Relaxed crystal structures

Cs2TlYBr6 (Fm-3m), relaxed in r2SCAN+rVV10:
{"group": "Fm-3m", "cell": {"a": 11.76}, "sites": [["Cs", "8c", 0.25, 0.25, 0.25], ["Tl", "4a", 0, 0, 0], ["Y", "4b", 0.5, 0.5, 0.5], ["Br", "24e", 0.2648, 0, 0]]}

Cs2NaRhCl6 (Fm-3m), relaxed in r2SCAN+rVV10:
{"group": "Fm-3m", "cell": {"a": 10.193}, "sites": [["Cs", "8c", 0.25, 0.25, 0.25], ["Na", "4a", 0, 0, 0], ["Rh", "4b", 0.5, 0.5, 0.5], ["Cl", "24e", 0.2687, 0, 0]]}

Cs2NaCoCl6 (Fm-3m), relaxed in r2SCAN+rVV10:
{"group": "Fm-3m", "cell": {"a": 10.083}, "sites": [["Cs", "8c", 0.25, 0.25, 0.25], ["Na", "4a", 0, 0, 0], ["Co", "4b", 0.5, 0.5, 0.5], ["Cl", "24e", 0.2744, 0, 0]]}

Cs2RbCoCl6 (Fm-3m), relaxed in r2SCAN+rVV10:
{"group": "Fm-3m", "cell": {"a": 10.571}, "sites": [["Cs", "8c", 0.25, 0.25, 0.25], ["Rb", "4a", 0, 0, 0], ["Co", "4b", 0.5, 0.5, 0.5], ["Cl", "24e", 0.2867, 0, 0]]}

Cs2RbCoCl6 (Fm-3m), no spin, relaxed in r2SCAN+rVV10:
{"group": "Fm-3m", "cell": {"a": 10.572}, "sites": [["Cs", "8c", 0.25, 0.25, 0.25], ["Rb", "4a", 0, 0, 0], ["Co", "4b", 0.5, 0.5, 0.5], ["Cl", "24e", 0.2867, 0, 0]]}

Cs3CoCl6 (Fm-3m), relaxed in r2SCAN+rVV10:
{"group": "Fm-3m", "cell": {"a": 10.805}, "sites": [["Cs", "8c", 0.25, 0.25, 0.25], ["Cs", "4a", 0, 0, 0], ["Co", "4b", 0.5, 0.5, 0.5], ["Cl", "24e", 0.2918, 0, 0]]}
